Relaxed structures: R3c BiAlO3(11-20) on Pm-3m Na3OCl(110)

2 cells of BiAlO3(11-20) on 3 of Na3OCl(110), with [2-201] along [1-11]; the film is strained by +1.5% and +0.4% in the plane and −0.4% along its normal. The learned potential PET-MAD placed the film on the substrate, for up to three pairs of terminations. DFT then relaxed up to 6 Å on each side of the interface, with the rest of the substrate held and the rest of the film rigid, and the same atoms of each slab alone.

The strained slab of R3c BiAlO3(11-20) alone (28 Al, 28 Bi and 84 O atoms), relaxed in r2SCAN+rVV10:
140
Lattice="4.4327 6.2688 0 -8.8654 6.2688 0 0 0 32" pbc="T T F"
O -2.034 5.834 6.795
O -6.468 8.968 6.796
O 0.145 4.431 6.88
O -4.288 7.566 6.88
O 0.255 0.954 7.119
O -4.178 4.092 7.122
Bi -2.101 3.765 7.471
Bi -6.534 6.899 7.471
Al 1.411 3.74 7.819
Bi -0.111 6.321 7.778
Al -3.021 6.875 7.818
Bi -4.544 9.456 7.779
O 2.662 5.023 8.073
O -1.77 8.157 8.072
Al 3.751 6.391 8.302
Al -0.682 9.526 8.302
O -1.468 5.219 9.137
O -5.9 8.353 9.138
O -1.532 1.284 9.29
O -5.966 4.417 9.291
O 0.572 8.958 9.439
O -3.861 12.092 9.44
O 0.725 3.704 9.485
O -3.707 6.839 9.485
O 0.711 6.258 10.339
O -3.721 9.393 10.338
Al 1.611 7.967 10.581
Al -2.822 11.102 10.581
Bi 0.212 1.708 10.702
Al -0.55 4.741 10.655
Bi -4.221 4.842 10.702
Al -4.983 7.876 10.655
Bi 2.438 4.843 10.758
Bi -1.995 7.976 10.758
O -1.508 3.167 11.011
O -5.941 6.302 11.011
O 2.896 6.898 11.845
O -1.536 10.033 11.845
O -1.496 5.78 11.923
O -5.929 8.914 11.923
O 0.731 4.215 12.055
O -3.702 7.349 12.055
O 0.705 8.495 12.16
O -3.727 11.63 12.161
O 0.703 1.578 13.141
O -3.73 4.712 13.141
Bi -1.998 3.213 13.35
Al 1.653 3.193 13.341
Bi -6.431 6.348 13.35
Al -2.78 6.328 13.341
Bi 0.218 6.347 13.336
Al 3.869 6.327 13.342
Bi -4.215 9.482 13.336
Al -0.564 9.461 13.342
O 2.921 4.711 13.541
O -1.511 7.845 13.541
O -1.512 5.393 14.525
O -5.945 8.528 14.525
O 2.911 7.321 14.61
O -1.521 10.455 14.61
O 0.697 8.889 14.737
O -3.736 12.023 14.737
O 0.704 3.829 14.822
O -3.729 6.963 14.822
O 0.703 6.279 15.806
O -3.73 9.414 15.806
Bi 0.218 1.646 16.001
Bi -4.215 4.78 16.001
Al -0.564 4.76 16.007
Bi 2.435 4.78 16.015
Al -4.996 7.894 16.007
Bi -1.998 7.915 16.015
Al 1.653 7.895 16.007
Al -2.78 11.029 16.007
O -1.511 3.143 16.206
O -5.944 6.278 16.206
O 2.92 6.96 17.19
O -1.512 10.095 17.19
O -1.521 5.754 17.275
O -5.954 8.888 17.275
O 0.697 4.187 17.402
O -3.736 7.321 17.402
O 0.704 8.53 17.487
O -3.729 11.665 17.487
O 0.703 1.578 18.471
O -3.73 4.712 18.471
Bi -1.998 3.213 18.68
Al 1.653 3.193 18.672
Bi -6.431 6.348 18.68
Al -2.78 6.328 18.672
Bi 0.218 6.347 18.666
Al 3.869 6.327 18.673
Bi -4.215 9.482 18.666
Al -0.564 9.461 18.673
O 2.921 4.711 18.871
O -1.511 7.845 18.871
O -1.521 1.082 19.924
O -5.954 4.216 19.924
O -1.512 5.393 19.855
O -5.945 8.528 19.855
O 0.692 8.91 20.053
O -3.74 12.044 20.053
O 0.717 3.817 20.192
O -3.716 6.951 20.192
O 0.656 6.299 21.057
O -3.776 9.433 21.057
Bi 0.165 1.571 21.294
Bi -4.268 4.705 21.294
Bi 2.42 4.767 21.338
Bi -2.013 7.901 21.338
Al 1.593 7.881 21.345
Al -2.839 11.015 21.345
Al -0.556 4.829 21.389
Al -4.989 7.963 21.389
O -1.463 3.189 21.615
O -5.896 6.324 21.615
O 2.828 6.973 22.446
O -1.604 10.108 22.446
O -1.622 5.841 22.563
O -6.054 8.976 22.563
O 0.722 8.622 22.748
O -3.711 11.757 22.748
O 0.729 4.339 22.874
O -3.704 7.474 22.874
Al 1.516 3.056 23.823
Al -2.916 6.19 23.823
Bi -2.176 3.328 23.928
Bi -6.609 6.463 23.928
O 0.375 1.685 23.971
O -4.058 4.819 23.971
Al 3.387 6.864 24.148
Al -1.046 9.999 24.148
Bi -0.026 6.698 24.484
Bi -4.459 9.833 24.484
O 3.374 5.291 24.813
O -1.059 8.425 24.813
O 2.182 7.806 25.053
O -2.251 10.94 25.053
O -1.896 5.919 25.2
O -6.329 9.054 25.2
